Relaxed crystal structures

Pd5Si2F2 (I4/mmm), relaxed in r2SCAN:
{"group": "I4/mmm", "cell": {"a": 3.132, "c": 27.37}, "sites": [["Pd", "2a", 0, 0, 0], ["Pd", "4e", 0, 0, 0.1181], ["Pd", "4e", 0, 0, 0.443], ["Si", "4e", 0, 0, 0.3464], ["F", "4e", 0, 0, 0.2884]]}

Pd5Si2F2 (P21), relaxed in r2SCAN:
{"group": "P2_1", "cell": {"a": 5.73, "b": 5.283, "c": 38.149, "beta": 90.24}, "sites": [["Pd", "2a", 0.9292, 0.462, 0.0103], ["Pd", "2a", 0.4292, 0.3195, 0.0103], ["Pd", "2a", 0.7555, 1.0431, 0.0498], ["Pd", "2a", 0.2555, 0.7384, 0.0498], ["Si", "2a", 0.6475, 0.6101, 0.05], ["Si", "2a", 0.1475, 0.1714, 0.05], ["Pd", "2a", 0.9317, 0.4617, 0.0896], ["Pd", "2a", 0.4316, 0.3199, 0.0896], ["Pd", "2a", 0.5753, 0.8194, 0.1102], ["Pd", "2a", 0.0753, 0.962, 0.1102], ["Pd", "2a", 0.2493, 0.5444, 0.1494], ["Pd", "2a", 0.7494, 0.2371, 0.1494], ["Si", "2a", 0.3576, 1.1101, 0.1502], ["Si", "2a", 0.8575, 0.6714, 0.1502], ["Pd", "2a", 0.5757, 0.8194, 0.1897], ["Pd", "2a", 0.0757, 0.9622, 0.1897], ["Pd", "2a", 0.9333, 0.4627, 0.2094], ["Pd", "2a", 0.4335, 0.3189, 0.2094], ["Pd", "2a", 0.7638, 1.0527, 0.2485], ["Pd", "2a", 0.2637, 0.7286, 0.2485], ["Si", "2a", 0.6585, 0.6115, 0.2513], ["Si", "2a", 0.1586, 0.1701, 0.2512], ["Pd", "2a", 0.9468, 0.4612, 0.2892], ["Pd", "2a", 0.4469, 0.3198, 0.2892], ["Pd", "2a", 0.5781, 0.821, 0.3047], ["Pd", "2a", 0.0786, 0.9595, 0.3046], ["Si", "2a", 0.7591, 0.0304, 0.4001], ["F", "2a", 0.9706, 0.1124, 0.3771], ["F", "2a", 0.5959, -0.1482, 0.3784], ["F", "2a", 0.8532, -0.1165, 0.4329], ["F", "2a", 0.6184, 0.2677, 0.4122], ["Si", "2a", 0.2444, 0.5537, 0.4664], ["F", "2a", 0.3645, 0.773, 0.4458], ["F", "2a", 0.0979, 0.3899, 0.4403], ["F", "2a", 0.4336, 0.3828, 0.4841], ["F", "2a", 0.0833, 0.6681, 0.4952]]}

Pd5Si2F2 (P1), relaxed in r2SCAN:
{"group": "P1", "cell": {"a": 5.657, "b": 5.304, "c": 14.484, "alpha": 84.82, "beta": 94.12, "gamma": 88.55}, "sites": [["Pd", "1a", 0.18, 0.32, 0.024], ["Pd", "1a", 0.6705, 0.178, 0.0286], ["Pd", "1a", 0.0238, 0.8839, 0.1279], ["Pd", "1a", 0.5135, 0.575, 0.13], ["Si", "1a", 0.9162, 0.4478, 0.1311], ["Si", "1a", 0.4197, 0.009, 0.141], ["Pd", "1a", 0.2173, 0.2831, 0.2378], ["Pd", "1a", 0.7296, 0.1484, 0.2374], ["Pd", "1a", 0.848, 0.6401, 0.28], ["Pd", "1a", 0.3555, 0.7695, 0.2825], ["Pd", "1a", 0.8062, 0.6897, 0.973], ["Pd", "1a", 0.3019, 0.8275, 0.9698], ["Pd", "1a", 0.9531, 0.1435, 0.8704], ["Pd", "1a", 0.4815, 0.4464, 0.8626], ["Si", "1a", 0.0639, 0.5697, 0.8617], ["Si", "1a", 0.5649, 1.0161, 0.8687], ["Pd", "1a", 0.7616, 0.7848, 0.7616], ["Pd", "1a", 0.2593, 0.9025, 0.7653], ["Pd", "1a", 0.133, 0.4157, 0.7216], ["Si", "1a", 0.7254, 0.3888, 0.4046], ["F", "1a", 0.8698, 0.1274, 0.4325], ["F", "1a", 0.7657, 0.5449, 0.4926], ["F", "1a", 0.4518, 0.3097, 0.4087], ["Si", "1a", 0.3338, -0.013, 0.6112], ["F", "1a", 0.251, 0.799, 0.5372], ["F", "1a", 0.6099, 0.0235, 0.5962], ["F", "1a", 0.2154, 0.2577, 0.5711]]}

Pd5Si2F2 (P21), relaxed in r2SCAN:
{"group": "P2_1", "cell": {"a": 5.094, "b": 5.581, "c": 10.079, "beta": 95.55}, "sites": [["Pd", "2a", 0.6464, 0.005, 0.0031], ["Si", "2a", 0.1918, 0.8972, -0.009], ["Pd", "2a", 0.126, 0.1683, 0.1578], ["Pd", "2a", 0.9842, 0.6774, 0.1642], ["Pd", "2a", 0.504, 0.8205, 0.2372], ["Pd", "2a", 0.6356, 0.3127, 0.2288], ["Si", "2a", 0.7696, 0.5969, 0.3873], ["F", "2a", 1.0616, 0.634, 0.4603], ["F", "2a", 0.6156, 0.5738, 0.5187]]}

Pd5Si2F2 (P21), relaxed in r2SCAN:
{"group": "P2_1", "cell": {"a": 5.479, "b": 5.529, "c": 38.799, "beta": 86.08}, "sites": [["Pd", "2a", 0.7408, 0.9783, 0], ["Pd", "2a", 0.2636, 0.98, 0], ["Pd", "2a", -0.0258, 0.2217, 0.0491], ["Pd", "2a", 0.9783, 0.7218, 0.0491], ["Pd", "2a", 0.4637, 0.7404, 0.057], ["Pd", "2a", 0.4811, 0.2404, 0.057], ["Pd", "2a", 0.7694, 0.9505, 0.1044], ["Pd", "2a", 0.1295, 0.4505, 0.1044], ["Si", "2a", 0.1947, 0.007, 0.0922], ["Si", "2a", 0.716, 0.507, 0.0922], ["Pd", "2a", 0.354, 0.7982, 0.1396], ["Pd", "2a", 0.5109, 0.2981, 0.1396], ["Pd", "2a", -0.0134, 0.1562, 0.1599], ["Pd", "2a", 0.8586, 0.6562, 0.1599], ["Pd", "2a", 0.5537, -0.0347, 0.1998], ["Pd", "2a", 0.253, 0.4653, 0.1998], ["Si", "2a", 0.136, 0.87, 0.1968], ["Si", "2a", 0.6734, 0.37, 0.1968], ["Pd", "2a", -0.0524, 0.1385, 0.2373], ["Pd", "2a", 0.8226, 0.6385, 0.2373], ["Pd", "2a", 0.3177, 0.7752, 0.2588], ["Pd", "2a", 0.4315, 0.2751, 0.2589], ["Pd", "2a", 0.6981, 0.9662, 0.299], ["Pd", "2a", 0.0122, 0.4664, 0.2989], ["Si", "2a", 0.1121, 0.0561, 0.2933], ["Si", "2a", 0.6037, 0.5567, 0.2932], ["Si", "2a", 0.7872, 0.25, 0.4006], ["F", "2a", 0.9437, 0.4443, 0.38], ["F", "2a", 0.5979, 1.1375, 0.3769], ["F", "2a", 0.9587, 1.048, 0.4134], ["F", "2a", 0.646, 0.3736, 0.4323], ["Si", "2a", 0.2753, 0.7355, 0.4669], ["F", "2a", 0.4555, 0.8745, 0.441], ["F", "2a", 0.1345, 0.542, 0.4467], ["F", "2a", 0.4212, 0.6081, 0.4949], ["F", "2a", 0.0886, 0.9171, 0.4847]]}

Pd11Si4F4 (P21), no spin, relaxed in r2SCAN:
{"group": "P2_1", "cell": {"a": 5.276, "b": 5.667, "c": 22.105, "beta": 83.83}, "sites": [["Pd", "2a", 0.6543, 0.0154, 0], ["Si", "2a", 0.2183, 0.91, 0], ["Pd", "2a", 0.0389, 0.1908, 0.0699], ["Pd", "2a", 0.8982, 0.6908, 0.0699], ["Pd", "2a", 0.3828, 0.8324, 0.1041], ["Pd", "2a", 0.5234, 0.3323, 0.1041], ["Pd", "2a", 0.7607, 1.005, 0.1727], ["Pd", "2a", 0.0838, 0.5052, 0.1727], ["Si", "2a", 0.2005, 0.1073, 0.1773], ["Si", "2a", 0.6398, 0.6072, 0.1772], ["Pd", "2a", 0.3197, 0.8212, 0.2443], ["Pd", "2a", 0.4602, 0.3211, 0.2443], ["Pd", "2a", -0.0518, 0.1919, 0.2705], ["Pd", "2a", 0.8083, 0.6913, 0.2706], ["Si", "2a", 0.776, -0.0239, 0.4404], ["F", "2a", 0.9132, 0.174, 0.3999], ["F", "2a", 0.6747, -0.2181, 0.399], ["F", "2a", 0.9692, -0.1378, 0.4805], ["F", "2a", 0.5475, 0.0869, 0.4815]]}

Pd5Si2F2 (P1), relaxed in r2SCAN:
{"group": "P1", "cell": {"a": 5.815, "b": 5.215, "c": 37.86, "alpha": 89.63, "beta": 91.45, "gamma": 89.96}, "sites": [["Pd", "1a", 0.929, 0.462, 0.0103], ["Pd", "1a", 0.429, 0.3123, 0.0103], ["Pd", "1a", 0.7639, 0.0363, 0.0501], ["Pd", "1a", 0.2637, 0.734, 0.0501], ["Si", "1a", 0.6507, 0.6001, 0.0501], ["Si", "1a", 0.1508, 0.1703, 0.0501], ["Pd", "1a", 0.9425, 0.4585, 0.0898], ["Pd", "1a", 0.4425, 0.3082, 0.0898], ["Pd", "1a", 0.5905, 0.8072, 0.1109], ["Pd", "1a", 0.0906, 0.9577, 0.1109], ["Pd", "1a", 0.2685, 0.5324, 0.1503], ["Pd", "1a", 0.7684, 0.2289, 0.1503], ["Si", "1a", 0.3813, 0.0958, 0.1509], ["Si", "1a", 0.8814, 0.6654, 0.1509], ["Pd", "1a", 0.6024, 0.8048, 0.1905], ["Pd", "1a", 0.1024, 0.9525, 0.1904], ["Pd", "1a", 0.9615, 0.4528, 0.211], ["Pd", "1a", 0.4613, 0.3025, 0.211], ["Pd", "1a", 0.8018, 0.0243, 0.2509], ["Pd", "1a", 0.3015, 0.727, 0.2509], ["Si", "1a", 0.6854, 0.5929, 0.2522], ["Si", "1a", 0.1845, 0.158, 0.2522], ["Pd", "1a", 0.9884, 0.4586, 0.2882], ["Pd", "1a", 0.4877, 0.2892, 0.2878], ["Pd", "1a", 0.6253, 0.7816, 0.311], ["Pd", "1a", 0.1256, 0.9638, 0.3111], ["Pd", "1a", 0.2839, 0.4998, 0.3423], ["Pd", "1a", 0.7768, 0.2418, 0.3421], ["Pd", "1a", 0.07, 0.9627, 0.9893], ["Pd", "1a", 0.57, 0.8136, 0.9893], ["Pd", "1a", 0.2355, 0.541, 0.9496], ["Pd", "1a", 0.7352, 0.2391, 0.9496], ["Si", "1a", 0.3482, 0.1048, 0.9494], ["Si", "1a", 0.8483, 0.6753, 0.9494], ["Pd", "1a", 0.0566, 0.9661, 0.9097], ["Pd", "1a", 0.5566, 0.8177, 0.9097], ["Pd", "1a", 0.4093, 0.3186, 0.8887], ["Pd", "1a", 0.9093, 0.4672, 0.8887], ["Pd", "1a", 0.7324, 0.0456, 0.8489], ["Pd", "1a", 0.232, 0.7437, 0.8489], ["Si", "1a", 0.6192, 0.609, 0.8488], ["Si", "1a", 0.1193, 0.1805, 0.8488], ["Pd", "1a", 0.3971, 0.3214, 0.8091], ["Pd", "1a", 0.8969, 0.4714, 0.809], ["Pd", "1a", 0.042, 0.9759, 0.7884], ["Pd", "1a", 0.5423, 0.8192, 0.7885], ["Pd", "1a", 0.2043, 0.5316, 0.747], ["Pd", "1a", 0.7039, 0.268, 0.7468], ["Si", "1a", 0.3273, 0.1072, 0.7486], ["Si", "1a", 0.8274, 0.692, 0.7485], ["Pd", "1a", 0.0222, 0.9818, 0.7121], ["Pd", "1a", 0.5216, 0.8203, 0.7121], ["Si", "1a", 0.8699, -0.2095, 0.429], ["F", "1a", 1.0463, -0.3356, 0.4041], ["F", "1a", 0.7042, 0.9722, 0.4075], ["F", "1a", 1.0035, 0.9511, 0.4576], ["F", "1a", 0.727, 0.5764, 0.4474], ["Si", "1a", 0.3741, 0.2849, 0.4972], ["F", "1a", 0.5184, 1.0783, 0.478], ["F", "1a", 0.2324, 0.4462, 0.4695], ["F", "1a", 0.5382, 0.467, 0.5187], ["F", "1a", 0.0191, 0.6524, 0.5331], ["Si", "1a", 0.3713, 0.3228, 0.6296], ["F", "1a", 0.153, 0.2417, 0.6502], ["F", "1a", 0.5016, 0.5406, 0.65], ["F", "1a", 0.2914, 0.4283, 0.5925], ["F", "1a", 0.5335, 1.0876, 0.625], ["Si", "1a", 0.891, -0.2305, 0.5649], ["F", "1a", 0.7813, 0.5495, 0.5871], ["F", "1a", 1.063, 0.92, 0.5894], ["F", "1a", 0.6998, 0.9576, 0.551], ["F", "1a", 1.2092, 0.1483, 0.5232]]}

Pd5Si2F2 (P-1), relaxed in r2SCAN:
{"group": "P-1", "cell": {"a": 3.648, "b": 4.714, "c": 65.701, "alpha": 89.93, "beta": 91.63, "gamma": 112.78}, "sites": [["Pd", "2i", 0.0157, 0.2541, 0.2832], ["Pd", "2i", 0.0412, 0.2614, 0.3254], ["Pd", "2i", 0.0202, 0.7474, 0.7853], ["Pd", "2i", 0.0822, 0.2717, 0.395], ["Pd", "2i", 0.1068, 0.2776, 0.4372], ["Pd", "2i", 0.1473, 0.2877, 0.5068], ["Pd", "2i", 0.158, -0.0267, 0.8342], ["Pd", "2i", 0.1719, 0.2938, 0.5491], ["Pd", "2i", 0.2125, 0.3037, 0.6187], ["Pd", "2i", 0.2375, 0.3102, 0.6609], ["Pd", "2i", 0.2736, 0.8562, 0.1989], ["Pd", "2i", 0.2791, 0.3219, 0.7303], ["Pd", "2i", 0.3243, 0.8493, 0.3043], ["Pd", "2i", 0.3029, 0.3269, 0.7721], ["Pd", "2i", 0.3897, 0.8646, 0.4162], ["Pd", "2i", 0.4134, 0.0852, 0.2483], ["Pd", "2i", 0.443, 0.5632, 0.8146], ["Pd", "2i", 0.4549, 0.8807, 0.528], ["Pd", "2i", 0.4798, 0.103, 0.3602], ["Pd", "2i", 0.4628, 0.5609, 0.8553], ["Si", "2i", 0.0124, 0.9099, 0.0904], ["Si", "2i", 0.1107, 0.4797, 0.2483], ["Si", "2i", 0.1503, 0.6446, 0.1646], ["Si", "2i", 0.1786, 0.5004, 0.3602], ["Si", "2i", 0.244, 0.5166, 0.472], ["Si", "2i", 0.3091, 0.5326, 0.5839], ["Si", "2i", 0.3437, 0.6983, 0.9699], ["Si", "2i", 0.3742, 0.5477, 0.6957], ["F", "2i", 0.0312, 0.5815, 0.0235], ["F", "2i", 0.0916, 0.8126, 0.9165], ["F", "2i", 0.1843, 0.8061, 0.0716], ["F", "2i", 0.242, 0.9781, 0.9633], ["F", "2i", 0.311, 0.0158, 0.109], ["F", "2i", 0.3601, 0.3693, 0.9026], ["F", "2i", 0.3629, 0.2031, 0.0113], ["F", "2i", 0.4809, 0.4003, 0.0489]]}

Pd3Si (Cmcm), no spin, relaxed in r2SCAN:
{"group": "Cmcm", "cell": {"a": 3.559, "b": 8.754, "c": 7.434}, "sites": [["Si", "4c", 0, 0.2593, 0.25], ["Pd", "4c", 0, 0.5631, 0.25], ["Pd", "8f", 0, 0.1423, 0.9381]]}
